Relaxed surfaces of ScSbSe3 (Fdd2)

Miller indices refer to the conventional cell with roughly a = 8.2 Å, b = 23.8 Å, c = 11.3 Å. A slab's termination, or an adsorbate's site, needn't be the most stable one. Unless it was free, the lattice is the bulk crystal's, which may come from another functional.

A (110) slab with CO added as an adsorbate (1 C, 1 O, 12 Sb, 12 Sc and 36 Se atoms), relaxed in r2SCAN+rVV10 with the first 30 atoms held:
62
Lattice="11.2479 0 0 0 12.5577 0 0 0 28.8442" pbc="T T F"
Se 0.126 4.631 6.147
Se 2.635 10.953 6.137
Sb 2.629 8.678 7.235
Sb 0.202 2.374 7.266
Se 2.773 1.819 7.373
Se 0.076 8.075 7.376
Sc 0.542 5.601 8.472
Sc 2.33 11.919 8.47
Se 3.115 5.489 8.671
Se 10.991 11.707 8.703
Se 0.148 3.259 9.731
Se 2.753 9.567 9.701
Sc 2.918 2.981 9.771
Sc 0.006 9.214 9.772
Se 5.658 2.968 9.943
Se 8.476 9.181 10.026
Se 2.834 0.565 10.928
Se 0.195 6.768 10.909
Sb 5.461 0.663 11.116
Sb 2.827 6.519 11.094
Sb 11.064 0.131 11.166
Sb 8.4 6.908 11.297
Se 8.464 0.256 11.423
Se 5.797 6.578 11.437
Se 2.965 4.165 12.258
Se 11.212 10.335 12.307
Sc 5.743 4.041 12.435
Sc 8.48 10.326 12.459
Se 8.519 3.881 12.652
Se 5.65 10.203 12.795
Se 5.651 1.567 13.55
Se 8.519 7.889 13.693
Sc 8.483 1.442 13.889
Sc 5.745 7.728 13.912
Se 11.218 1.44 14.047
Se 2.968 7.608 14.098
Se 5.8 5.192 14.91
Se 8.462 11.516 14.923
Sb 8.403 4.858 15.049
Sb 5.449 11.116 15.212
Sb 11.065 11.646 15.192
Sb 2.83 5.253 15.26
Se 2.826 11.208 15.43
Se 0.2 4.998 15.453
Se 8.474 2.586 16.32
Se 5.666 8.819 16.404
Sc 0.014 2.534 16.584
Se 0.16 8.525 16.635
Sc 2.933 8.793 16.58
Se 2.775 2.25 16.717
Se 11.032 0.052 17.635
Se 3.114 6.28 17.684
Sc 0.54 6.18 17.878
Sc 2.43 12.41 17.924
C 4.791 12.507 18.306
O 5.868 0.059 18.626
Se 0.012 3.706 18.974
Se 2.805 9.934 19.004
Sb 0.225 9.411 19.099
Sb 2.555 3.132 19.179
Se 0.135 7.149 20.21
Se 2.508 0.85 20.289

A (110) slab with CO added as an adsorbate (1 C, 1 O, 12 Sb, 12 Sc and 36 Se atoms), relaxed in r2SCAN+rVV10 with the first 30 atoms held:
62
Lattice="11.2479 0 0 0 12.5577 0 0 0 28.8442" pbc="T T F"
Se 0.126 4.631 6.147
Se 2.635 10.953 6.137
Sb 2.629 8.678 7.235
Sb 0.202 2.374 7.266
Se 2.773 1.819 7.373
Se 0.076 8.075 7.376
Sc 0.542 5.601 8.472
Sc 2.33 11.919 8.47
Se 3.115 5.489 8.671
Se 10.991 11.707 8.703
Se 0.148 3.259 9.731
Se 2.753 9.567 9.701
Sc 2.918 2.981 9.771
Sc 0.006 9.214 9.772
Se 5.658 2.968 9.943
Se 8.476 9.181 10.026
Se 2.834 0.565 10.928
Se 0.195 6.768 10.909
Sb 5.461 0.663 11.116
Sb 2.827 6.519 11.094
Sb 11.064 0.131 11.166
Sb 8.4 6.908 11.297
Se 8.464 0.256 11.423
Se 5.797 6.578 11.437
Se 2.965 4.165 12.258
Se 11.212 10.335 12.307
Sc 5.743 4.041 12.435
Sc 8.48 10.326 12.459
Se 8.519 3.881 12.652
Se 5.65 10.203 12.795
Se 5.654 1.565 13.55
Se 8.515 7.889 13.694
Sc 8.483 1.441 13.892
Sc 5.735 7.726 13.91
Se 11.214 1.446 14.053
Se 2.956 7.633 14.094
Se 5.78 5.187 14.907
Se 8.474 11.516 14.927
Sb 8.395 4.865 15.026
Sb 5.47 11.105 15.229
Sb 11.074 11.651 15.195
Sb 2.801 5.282 15.264
Se 2.844 11.213 15.414
Se 0.166 5.042 15.494
Se 8.477 2.603 16.326
Se 5.681 8.797 16.397
Se 2.757 2.238 16.643
Sc 0.005 2.578 16.591
Sc 2.935 8.792 16.587
Se 0.167 8.583 16.755
Se 11.024 0.071 17.655
Se 3.087 6.29 17.677
Sc 2.372 12.437 17.864
Sc 0.493 6.206 17.967
O 9.179 6.218 18.16
C 8.056 6.194 18.3
Se 0.099 3.694 19.011
Se 2.949 10.001 18.964
Sb 2.654 3.117 19.115
Sb 0.401 9.437 19.229
Se 2.686 0.836 20.2
Se 0.46 7.179 20.345

A (110) slab with CO added as an adsorbate (1 C, 1 O, 12 Sb, 12 Sc and 36 Se atoms), relaxed in r2SCAN+rVV10 with the first 30 atoms held:
62
Lattice="11.2479 0 0 0 12.5577 0 0 0 28.8442" pbc="T T F"
Se 0.126 4.631 6.147
Se 2.635 10.953 6.137
Sb 2.629 8.678 7.235
Sb 0.202 2.374 7.266
Se 2.773 1.819 7.373
Se 0.076 8.075 7.376
Sc 0.542 5.601 8.472
Sc 2.33 11.919 8.47
Se 3.115 5.489 8.671
Se 10.991 11.707 8.703
Se 0.148 3.259 9.731
Se 2.753 9.567 9.701
Sc 2.918 2.981 9.771
Sc 0.006 9.214 9.772
Se 5.658 2.968 9.943
Se 8.476 9.181 10.026
Se 2.834 0.565 10.928
Se 0.195 6.768 10.909
Sb 5.461 0.663 11.116
Sb 2.827 6.519 11.094
Sb 11.064 0.131 11.166
Sb 8.4 6.908 11.297
Se 8.464 0.256 11.423
Se 5.797 6.578 11.437
Se 2.965 4.165 12.258
Se 11.212 10.335 12.307
Sc 5.743 4.041 12.435
Sc 8.48 10.326 12.459
Se 8.519 3.881 12.652
Se 5.65 10.203 12.795
Se 5.655 1.567 13.545
Se 8.519 7.89 13.691
Sc 8.485 1.443 13.893
Sc 5.746 7.732 13.914
Se 11.22 1.41 14.019
Se 2.959 7.628 14.078
Se 5.803 5.185 14.913
Se 8.453 11.515 14.919
Sb 8.419 4.863 15.048
Sb 2.827 5.259 15.195
Sb 5.446 11.124 15.23
Sb 11.061 11.619 15.156
Se 0.199 4.974 15.499
Se 2.812 11.171 15.469
Se 2.788 2.071 16.277
Se 8.55 2.603 16.329
Se 5.66 8.82 16.399
Sc 0.117 2.505 16.578
Se 0.177 8.398 16.619
Sc 2.918 8.777 16.593
Se 10.989 0.038 17.594
Se 3.217 6.287 17.64
Sc 0.675 6.059 17.93
Sc 2.403 12.395 17.948
Sb 3.331 3.105 18.586
Se 0.727 3.509 19.008
Se 2.708 9.901 19.03
Sb 0.14 9.29 19.058
Se 4.098 0.887 19.588
C 1.428 12.538 20.056
Se 0.08 7.04 20.205
O 0.984 0.027 21.097

A (110) slab (12 Sb, 12 Sc and 36 Se atoms), relaxed in r2SCAN+rVV10 with the first 30 atoms held:
60
Lattice="11.2479 0 0 0 12.5577 0 0 0 28.8442" pbc="T T F"
Se 0.126 4.631 6.147
Se 2.635 10.953 6.137
Sb 2.629 8.678 7.235
Sb 0.202 2.374 7.266
Se 2.773 1.819 7.373
Se 0.076 8.075 7.376
Sc 0.542 5.601 8.472
Sc 2.33 11.919 8.47
Se 3.115 5.489 8.671
Se 10.991 11.707 8.703
Se 0.148 3.259 9.731
Se 2.753 9.567 9.701
Sc 2.918 2.981 9.771
Sc 0.006 9.214 9.772
Se 5.658 2.968 9.943
Se 8.476 9.181 10.026
Se 2.834 0.565 10.928
Se 0.195 6.768 10.909
Sb 5.461 0.663 11.116
Sb 2.827 6.519 11.094
Sb 11.064 0.131 11.166
Sb 8.4 6.908 11.297
Se 8.464 0.256 11.423
Se 5.797 6.578 11.437
Se 2.965 4.165 12.258
Se 11.212 10.335 12.307
Sc 5.743 4.041 12.435
Sc 8.48 10.326 12.459
Se 8.519 3.881 12.652
Se 5.65 10.203 12.795
Se 5.65 1.567 13.551
Se 8.52 7.889 13.693
Sc 8.48 1.442 13.885
Sc 5.745 7.727 13.907
Se 11.214 1.435 14.032
Se 2.967 7.604 14.082
Se 5.802 5.191 14.908
Se 8.463 11.514 14.922
Sb 8.403 4.861 15.047
Sb 2.826 5.25 15.244
Sb 5.466 11.11 15.227
Sb 11.068 11.637 15.172
Se 0.192 5.007 15.438
Se 2.839 11.203 15.408
Se 8.479 2.588 16.318
Se 5.663 8.803 16.398
Se 2.76 2.206 16.641
Sc 0.011 2.556 16.566
Se 0.156 8.514 16.622
Sc 2.923 8.788 16.569
Se 11.005 0.062 17.634
Se 3.121 6.277 17.668
Sc 0.55 6.17 17.877
Sc 2.338 12.411 17.868
Se 0.073 3.693 18.963
Se 2.789 9.953 18.967
Sb 2.625 3.094 19.107
Sb 0.221 9.396 19.09
Se 2.633 0.818 20.203
Se 0.161 7.137 20.208
